Relaxed structures from a DFT study of atomic H adsorbed on Ru(0001) precovered with 2.5 (Cp) per nm²

They can include metastable forms and reference structures, such as a clean host or a free molecule. Learned potentials proposed many of the starting structures, and made any amorphous part.

A slab (C20H21Ru100), relaxed in rev-vdW-DF2 with the first 50 atoms held:
141
Lattice="13.5531 0 0 -6.7765 11.7373 0 0 0 22.5" pbc="T T F"
Ru 0 1.565 6
Ru 2.711 1.565 6
Ru 5.421 1.565 6
Ru 8.132 1.565 6
Ru 10.842 1.565 6
Ru -1.355 3.912 6
Ru 1.355 3.912 6
Ru 4.066 3.912 6
Ru 6.777 3.912 6
Ru 9.487 3.912 6
Ru -2.711 6.26 6
Ru 0 6.26 6
Ru 2.711 6.26 6
Ru 5.421 6.26 6
Ru 8.132 6.26 6
Ru -4.066 8.607 6
Ru -1.355 8.607 6
Ru 1.355 8.607 6
Ru 4.066 8.607 6
Ru 6.776 8.607 6
Ru -5.421 10.955 6
Ru -2.711 10.955 6
Ru 0 10.955 6
Ru 2.711 10.955 6
Ru 5.421 10.955 6
Ru 1.355 0.782 8.138
Ru 4.066 0.782 8.138
Ru 6.777 0.782 8.138
Ru 9.487 0.782 8.138
Ru 12.198 0.782 8.138
Ru 0 3.13 8.138
Ru 2.711 3.13 8.138
Ru 5.421 3.13 8.138
Ru 8.132 3.13 8.138
Ru 10.843 3.13 8.138
Ru -1.355 5.477 8.138
Ru 1.355 5.477 8.138
Ru 4.066 5.477 8.138
Ru 6.777 5.477 8.138
Ru 9.487 5.477 8.138
Ru -2.711 7.825 8.138
Ru 0 7.825 8.138
Ru 2.711 7.825 8.138
Ru 5.421 7.825 8.138
Ru 8.132 7.825 8.138
Ru -4.066 10.172 8.138
Ru -1.355 10.172 8.138
Ru 1.355 10.172 8.138
Ru 4.066 10.172 8.138
Ru 6.777 10.172 8.138
Ru -2.712 6.268 10.246
Ru 0.001 1.568 10.254
Ru 2.715 1.571 10.28
Ru 5.423 1.559 10.263
Ru 8.12 1.569 10.266
Ru 10.843 1.565 10.284
Ru -1.36 3.909 10.268
Ru 1.345 3.913 10.271
Ru 4.066 3.909 10.264
Ru 6.779 3.906 10.282
Ru 9.489 3.91 10.266
Ru 5.416 6.249 10.274
Ru -0.005 6.255 10.291
Ru 2.71 6.256 10.268
Ru 8.128 6.251 10.28
Ru -4.072 8.616 10.268
Ru -1.35 8.612 10.263
Ru 1.358 8.608 10.257
Ru 4.074 8.601 10.268
Ru 6.773 8.612 10.259
Ru -5.421 10.959 10.267
Ru -2.709 10.958 10.3
Ru 0 10.953 10.271
Ru 2.713 10.951 10.289
Ru 5.433 10.954 10.276
Ru 1.338 0.79 12.32
Ru 4.054 0.772 12.321
Ru 6.798 0.796 12.319
Ru 9.487 0.78 12.331
Ru 12.225 0.782 12.339
Ru -0.01 3.087 12.319
Ru 8.128 3.106 12.324
Ru 6.79 5.445 12.314
Ru 1.349 5.48 12.322
Ru -2.715 7.843 12.302
Ru 0.015 7.829 12.345
Ru 2.717 7.821 12.319
Ru 8.149 7.833 12.337
Ru -4.065 10.204 12.318
Ru 4.063 10.182 12.321
Ru 2.69 3.121 12.379
Ru 5.429 3.123 12.445
Ru 10.844 3.101 12.423
Ru -1.349 5.465 12.374
Ru 4.069 5.479 12.36
Ru 9.495 5.457 12.357
Ru 5.415 7.844 12.374
Ru -1.372 10.184 12.438
Ru 1.368 10.18 12.398
Ru 6.799 10.179 12.435
H 10.831 0.021 13.427
C -2.583 5.797 14.431
C 6.718 7.404 14.427
C 4.57 2.682 14.542
C 3.112 2.894 14.515
C -1.992 3.525 14.528
C 10.13 3.606 14.522
C 5.215 3.966 14.534
C 2.892 4.319 14.456
C -1.446 4.898 14.484
C 4.176 5.018 14.473
C 9.73 5.025 14.469
C 7.975 8.138 14.467
C -0.077 8.3 14.461
C 5.609 8.336 14.501
C 1.155 9.1 14.466
C -1.188 9.272 14.507
C 7.62 9.565 14.534
C 0.825 10.5 14.515
C -0.648 10.604 14.529
C 6.196 9.689 14.564
H 6.639 6.357 14.733
H 1.959 4.795 14.773
H -2.531 6.835 14.765
H 2.113 8.697 14.806
H -1.435 2.681 14.935
H 9.479 2.822 14.913
H -2.172 9.033 14.916
H -5.248 10.33 14.904
H 5.024 1.789 14.971
H 2.405 2.192 14.957
H 6.198 4.13 14.977
H -0.515 5.163 14.988
H 8.856 5.386 15.016
H 4.284 5.95 15.034
H -0.125 7.369 15.034
H 8.855 7.745 14.981
H 4.67 8.096 15.003
H 5.667 10.545 14.978
H 1.475 11.258 14.952
H -1.172 11.449 14.979

A slab (C20H21Ru100), relaxed in rev-vdW-DF2 with the first 50 atoms held:
141
Lattice="13.5531 0 0 -6.7765 11.7373 0 0 0 22.5" pbc="T T F"
Ru 0 1.565 6
Ru 2.711 1.565 6
Ru 5.421 1.565 6
Ru 8.132 1.565 6
Ru 10.842 1.565 6
Ru -1.355 3.912 6
Ru 1.355 3.912 6
Ru 4.066 3.912 6
Ru 6.777 3.912 6
Ru 9.487 3.912 6
Ru -2.711 6.26 6
Ru 0 6.26 6
Ru 2.711 6.26 6
Ru 5.421 6.26 6
Ru 8.132 6.26 6
Ru -4.066 8.607 6
Ru -1.355 8.607 6
Ru 1.355 8.607 6
Ru 4.066 8.607 6
Ru 6.776 8.607 6
Ru -5.421 10.955 6
Ru -2.711 10.955 6
Ru 0 10.955 6
Ru 2.711 10.955 6
Ru 5.421 10.955 6
Ru 1.355 0.782 8.138
Ru 4.066 0.782 8.138
Ru 6.777 0.782 8.138
Ru 9.487 0.782 8.138
Ru 12.198 0.782 8.138
Ru 0 3.13 8.138
Ru 2.711 3.13 8.138
Ru 5.421 3.13 8.138
Ru 8.132 3.13 8.138
Ru 10.843 3.13 8.138
Ru -1.355 5.477 8.138
Ru 1.355 5.477 8.138
Ru 4.066 5.477 8.138
Ru 6.777 5.477 8.138
Ru 9.487 5.477 8.138
Ru -2.711 7.825 8.138
Ru 0 7.825 8.138
Ru 2.711 7.825 8.138
Ru 5.421 7.825 8.138
Ru 8.132 7.825 8.138
Ru -4.066 10.172 8.138
Ru -1.355 10.172 8.138
Ru 1.355 10.172 8.138
Ru 4.066 10.172 8.138
Ru 6.777 10.172 8.138
Ru 6.775 3.919 10.249
Ru 0.006 1.561 10.263
Ru 2.721 1.557 10.253
Ru 5.431 1.563 10.271
Ru 8.129 1.565 10.264
Ru 10.844 1.566 10.293
Ru -1.354 3.908 10.283
Ru 1.346 3.906 10.263
Ru 4.068 3.911 10.294
Ru 9.489 3.912 10.281
Ru -2.704 6.265 10.259
Ru -0.005 6.254 10.256
Ru 2.703 6.255 10.256
Ru 5.414 6.267 10.275
Ru 8.13 6.267 10.258
Ru -4.067 8.61 10.262
Ru -1.363 8.603 10.27
Ru 1.355 8.609 10.286
Ru 4.062 8.604 10.262
Ru 6.773 8.611 10.29
Ru -2.708 10.949 10.252
Ru 2.709 10.95 10.28
Ru -5.422 10.954 10.275
Ru 0.002 10.953 10.282
Ru 5.425 10.953 10.28
Ru 4.076 0.734 12.312
Ru 9.492 0.771 12.34
Ru 12.195 0.784 12.345
Ru 2.696 3.125 12.346
Ru 10.85 3.118 12.313
Ru 1.335 5.484 12.305
Ru 6.788 5.491 12.306
Ru 9.486 5.486 12.335
Ru 0.009 7.838 12.308
Ru 8.132 7.863 12.318
Ru 1.328 10.149 12.323
Ru -4.054 10.177 12.321
Ru -1.364 10.166 12.32
Ru 4.073 10.174 12.343
Ru 6.817 10.159 12.323
Ru 6.788 0.738 12.434
Ru 1.365 0.757 12.38
Ru -0.012 3.132 12.429
Ru 5.438 3.109 12.359
Ru 8.144 3.124 12.372
Ru -1.366 5.496 12.417
Ru 4.074 5.492 12.362
Ru 2.7 7.827 12.384
Ru 5.456 7.844 12.428
Ru -2.715 7.852 12.398
H 4.07 11.732 13.441
C 2.25 1.604 14.448
C 6.966 3.442 14.431
C 3.074 6.592 14.445
C 0.913 1.059 14.495
C 6.169 1.233 14.527
C 7.603 1.182 14.516
C -0.019 2.204 14.514
C 5.741 2.644 14.465
C 8.119 2.566 14.478
C 2.19 3.064 14.46
C 0.756 3.416 14.508
C -2.288 5.191 14.493
C 9.868 5.667 14.45
C 4.389 5.957 14.467
C -1.408 6.328 14.534
C -3.614 7.131 14.47
C 5.379 7.053 14.518
C -2.239 7.548 14.53
C 3.228 8.032 14.494
C 4.676 8.306 14.519
H 3.129 1.041 14.772
H 6.995 4.484 14.761
H 2.169 6.082 14.784
H -4.447 7.762 14.793
H 8.18 0.351 14.925
H -1.02 2.124 14.939
H -2.023 4.21 14.892
H 6.375 6.929 14.947
H 5.091 9.23 14.924
H 0.678 0.102 14.963
H 5.546 0.444 14.95
H 9.057 2.843 14.963
H 4.866 2.982 15.025
H 2.921 3.65 15.021
H 0.403 4.347 14.952
H 4.555 5.029 15.018
H 9.091 5.15 15.019
H -0.413 6.319 14.979
H -1.908 8.488 14.973
H 2.501 8.684 14.98

A slab (C20H21Ru100), relaxed in rev-vdW-DF2 with the first 50 atoms held:
141
Lattice="13.5531 0 0 -6.7765 11.7373 0 0 0 22.5" pbc="T T F"
Ru 0 1.565 6
Ru 2.711 1.565 6
Ru 5.421 1.565 6
Ru 8.132 1.565 6
Ru 10.842 1.565 6
Ru -1.355 3.912 6
Ru 1.355 3.912 6
Ru 4.066 3.912 6
Ru 6.777 3.912 6
Ru 9.487 3.912 6
Ru -2.711 6.26 6
Ru 0 6.26 6
Ru 2.711 6.26 6
Ru 5.421 6.26 6
Ru 8.132 6.26 6
Ru -4.066 8.607 6
Ru -1.355 8.607 6
Ru 1.355 8.607 6
Ru 4.066 8.607 6
Ru 6.776 8.607 6
Ru -5.421 10.955 6
Ru -2.711 10.955 6
Ru 0 10.955 6
Ru 2.711 10.955 6
Ru 5.421 10.955 6
Ru 1.355 0.782 8.138
Ru 4.066 0.782 8.138
Ru 6.777 0.782 8.138
Ru 9.487 0.782 8.138
Ru 12.198 0.782 8.138
Ru 0 3.13 8.138
Ru 2.711 3.13 8.138
Ru 5.421 3.13 8.138
Ru 8.132 3.13 8.138
Ru 10.843 3.13 8.138
Ru -1.355 5.477 8.138
Ru 1.355 5.477 8.138
Ru 4.066 5.477 8.138
Ru 6.777 5.477 8.138
Ru 9.487 5.477 8.138
Ru -2.711 7.825 8.138
Ru 0 7.825 8.138
Ru 2.711 7.825 8.138
Ru 5.421 7.825 8.138
Ru 8.132 7.825 8.138
Ru -4.066 10.172 8.138
Ru -1.355 10.172 8.138
Ru 1.355 10.172 8.138
Ru 4.066 10.172 8.138
Ru 6.777 10.172 8.138
Ru 1.364 3.912 10.249
Ru 4.066 3.907 10.248
Ru 6.772 8.614 10.248
Ru 0.004 1.56 10.286
Ru 2.71 1.573 10.26
Ru 5.418 1.571 10.282
Ru 8.127 1.57 10.287
Ru 10.842 1.561 10.278
Ru -1.361 3.917 10.252
Ru 6.778 3.921 10.275
Ru 9.488 3.911 10.251
Ru -2.711 6.256 10.297
Ru 0.001 6.254 10.281
Ru 2.71 6.261 10.288
Ru 5.419 6.265 10.272
Ru 8.132 6.26 10.263
Ru -4.071 8.599 10.279
Ru -1.353 8.606 10.273
Ru 1.35 8.617 10.273
Ru 4.069 8.617 10.287
Ru -5.413 10.952 10.276
Ru -2.709 10.961 10.267
Ru -0.01 10.961 10.27
Ru 2.715 10.957 10.263
Ru 5.424 10.954 10.273
Ru 1.344 0.787 12.318
Ru 6.769 0.842 12.321
Ru 12.236 0.77 12.319
Ru 0.002 3.131 12.339
Ru 2.75 3.148 12.32
Ru 5.406 3.141 12.322
Ru 8.143 3.132 12.324
Ru 10.841 3.133 12.31
Ru 4.064 5.458 12.338
Ru -2.695 7.824 12.312
Ru 0.001 7.83 12.321
Ru 2.724 7.813 12.322
Ru 5.416 7.85 12.34
Ru 6.777 10.18 12.319
Ru 4.066 0.805 12.432
Ru 9.504 0.805 12.364
Ru -1.355 5.492 12.42
Ru 1.369 5.483 12.398
Ru 6.755 5.462 12.364
Ru 9.473 5.482 12.421
Ru 8.127 7.825 12.373
Ru -4.076 10.175 12.367
Ru -1.346 10.19 12.368
Ru 1.374 10.16 12.366
Ru 4.086 10.184 12.437
H 4.037 6.994 13.422
C -2.895 9.787 14.449
C 1.688 11.584 14.44
C 3.217 0.297 14.532
C 4.652 0.267 14.539
C 9.753 0.511 14.497
C -0.041 3.574 14.464
C 1.167 4.404 14.476
C -1.178 4.509 14.48
C 8.533 4.949 14.515
C 7.098 5.267 14.504
C 0.8 5.795 14.513
C -0.678 5.863 14.515
C 9.276 6.183 14.522
C 6.987 6.704 14.473
C 8.31 7.305 14.485
C 1.879 10.143 14.489
C -4.056 10.648 14.498
C -1.681 10.594 14.48
C 3.338 9.918 14.558
C 3.995 11.189 14.551
H 7.537 0.342 14.741
H 2.139 4.031 14.81
H 6.086 7.244 14.774
H -2.908 8.74 14.761
H 2.627 1.122 14.933
H 8.916 4.006 14.909
H -2.158 4.218 14.866
H 6.341 4.613 14.938
H -5.009 10.364 14.946
H 5.005 11.356 14.926
H 5.26 1.064 14.967
H 9.893 1.476 14.988
H -0.081 2.631 15.015
H -3.298 6.277 14.992
H 1.426 6.565 14.967
H -1.211 6.694 14.981
H 8.488 8.225 15.046
H 3.773 9.011 14.975
H 1.18 9.48 15.004
H -0.806 10.253 15.038

A slab (C20H21Ru100), relaxed in rev-vdW-DF2 with the first 50 atoms held:
141
Lattice="13.5531 0 0 -6.7765 11.7373 0 0 0 22.5" pbc="T T F"
Ru 0 1.565 6
Ru 2.711 1.565 6
Ru 5.421 1.565 6
Ru 8.132 1.565 6
Ru 10.842 1.565 6
Ru -1.355 3.912 6
Ru 1.355 3.912 6
Ru 4.066 3.912 6
Ru 6.777 3.912 6
Ru 9.487 3.912 6
Ru -2.711 6.26 6
Ru 0 6.26 6
Ru 2.711 6.26 6
Ru 5.421 6.26 6
Ru 8.132 6.26 6
Ru -4.066 8.607 6
Ru -1.355 8.607 6
Ru 1.355 8.607 6
Ru 4.066 8.607 6
Ru 6.776 8.607 6
Ru -5.421 10.955 6
Ru -2.711 10.955 6
Ru 0 10.955 6
Ru 2.711 10.955 6
Ru 5.421 10.955 6
Ru 1.355 0.782 8.138
Ru 4.066 0.782 8.138
Ru 6.777 0.782 8.138
Ru 9.487 0.782 8.138
Ru 12.198 0.782 8.138
Ru 0 3.13 8.138
Ru 2.711 3.13 8.138
Ru 5.421 3.13 8.138
Ru 8.132 3.13 8.138
Ru 10.843 3.13 8.138
Ru -1.355 5.477 8.138
Ru 1.355 5.477 8.138
Ru 4.066 5.477 8.138
Ru 6.777 5.477 8.138
Ru 9.487 5.477 8.138
Ru -2.711 7.825 8.138
Ru 0 7.825 8.138
Ru 2.711 7.825 8.138
Ru 5.421 7.825 8.138
Ru 8.132 7.825 8.138
Ru -4.066 10.172 8.138
Ru -1.355 10.172 8.138
Ru 1.355 10.172 8.138
Ru 4.066 10.172 8.138
Ru 6.777 10.172 8.138
Ru -2.71 6.262 10.245
Ru 0.005 1.563 10.252
Ru 2.713 1.569 10.278
Ru 5.423 1.559 10.262
Ru 8.125 1.573 10.261
Ru 10.848 1.564 10.28
Ru -1.358 3.909 10.256
Ru 1.348 3.914 10.271
Ru 4.067 3.905 10.265
Ru 6.78 3.905 10.283
Ru 9.489 3.909 10.272
Ru 5.418 6.245 10.277
Ru -0.002 6.262 10.296
Ru 2.712 6.259 10.27
Ru 8.134 6.252 10.289
Ru -4.071 8.61 10.272
Ru -1.351 8.608 10.263
Ru 1.355 8.611 10.275
Ru 4.07 8.599 10.269
Ru 6.778 8.611 10.263
Ru 5.431 10.95 10.274
Ru -5.424 10.957 10.269
Ru -2.712 10.959 10.285
Ru -0.002 10.953 10.254
Ru 2.713 10.953 10.29
Ru 1.336 0.786 12.32
Ru 4.066 0.76 12.321
Ru 6.801 0.796 12.316
Ru 9.49 0.782 12.329
Ru 12.227 0.779 12.337
Ru -0.006 3.085 12.317
Ru 8.131 3.099 12.323
Ru 6.783 5.449 12.313
Ru -1.357 5.453 12.342
Ru 1.347 5.457 12.318
Ru -2.716 7.838 12.305
Ru 2.713 7.823 12.316
Ru 8.147 7.84 12.345
Ru -4.05 10.196 12.317
Ru 4.068 10.182 12.317
Ru 2.688 3.112 12.383
Ru 5.429 3.115 12.441
Ru 10.841 3.098 12.413
Ru 4.067 5.465 12.361
Ru 9.489 5.462 12.406
Ru 0.022 7.804 12.42
Ru 5.42 7.83 12.377
Ru -1.346 10.165 12.361
Ru 1.378 10.178 12.401
Ru 6.797 10.178 12.439
H 10.83 0.043 13.424
C 6.618 7.414 14.434
C 4.561 2.64 14.541
C 3.104 2.854 14.518
C 10.177 3.446 14.527
C -1.957 3.651 14.502
C 5.208 3.923 14.533
C 2.884 4.278 14.462
C 9.521 4.772 14.508
C 4.169 4.979 14.473
C -1.673 5.096 14.457
C -2.983 5.76 14.455
C 7.883 8.145 14.468
C 0.775 8.172 14.502
C 5.516 8.347 14.507
C -0.641 8.443 14.494
C 1.479 9.475 14.501
C 7.529 9.574 14.542
C -0.859 9.898 14.476
C 0.477 10.509 14.486
C 6.106 9.699 14.563
H 6.541 6.37 14.749
H 1.949 4.749 14.782
H -3.119 6.783 14.807
H 0.659 11.526 14.84
H 9.702 2.557 14.943
H -1.236 2.919 14.87
H -1.375 7.759 14.913
H 2.47 9.612 14.936
H -5.341 10.333 14.925
H 5.014 1.737 14.953
H 2.396 2.148 14.952
H 6.19 4.085 14.98
H 8.562 4.954 14.997
H -0.834 5.515 15.021
H 4.278 5.904 15.045
H 1.207 7.277 14.957
H 8.737 7.756 15.025
H 4.564 8.11 14.985
H -1.682 10.345 15.041
H 5.575 10.56 14.967
